Relaxed crystal structures

RbLuSe2 (R-3m), relaxed in HSEsol:
{"group": "R-3m", "cell": {"a": 4.108, "c": 23.532}, "sites": [["Rb", "3a", 0, 0, 0], ["Lu", "3b", 0, 0, 0.5], ["Se", "6c", 0, 0, 0.2314]]}

RbAu3Se2 (P-3m1), relaxed in HSEsol:
{"group": "P-3m1", "cell": {"a": 6.131, "c": 5.386}, "sites": [["Rb", "1b", 0, 0, 0.5], ["Au", "3e", 0.5, 0, 0], ["Se", "2d", "1/3", "2/3", 0.3115]]}

RbTh2Se6 (Immm), relaxed in HSEsol:
{"group": "Immm", "cell": {"a": 4.195, "b": 5.514, "c": 22.523}, "sites": [["Rb", "2a", 0, 0, 0], ["Th", "4j", 0.5, 0, 0.3208], ["Se", "4i", 0, 0, 0.2284], ["Se", "8l", 0, 0.2463, 0.3926]]}

RbAg3Se2 (P-3m1), relaxed in HSEsol:
{"group": "P-3m1", "cell": {"a": 5.839, "c": 6.316}, "sites": [["Rb", "1b", 0, 0, 0.5], ["Ag", "3e", 0.5, 0, 0], ["Se", "2d", "1/3", "2/3", 0.2883]]}

RbPt2Se3 (R-3m), relaxed in HSEsol:
{"group": "R-3m", "cell": {"a": 7.354, "c": 20.312}, "sites": [["Rb", "6c", 0, 0, 0.1993], ["Pt", "3a", 0, 0, 0], ["Pt", "9e", 0.5, 0, 0], ["Se", "18h", 0.1702, -0.1702, 0.0605]]}

RbAu3Se2 (P63/mmc), relaxed in HSEsol:
{"group": "P6_3/mmc", "cell": {"a": 5.903, "c": 13.81}, "sites": [["Rb", "2b", 0, 0, 0.25], ["Au", "6g", 0.5, 0, 0], ["Se", "4f", "1/3", "2/3", 0.1278]]}
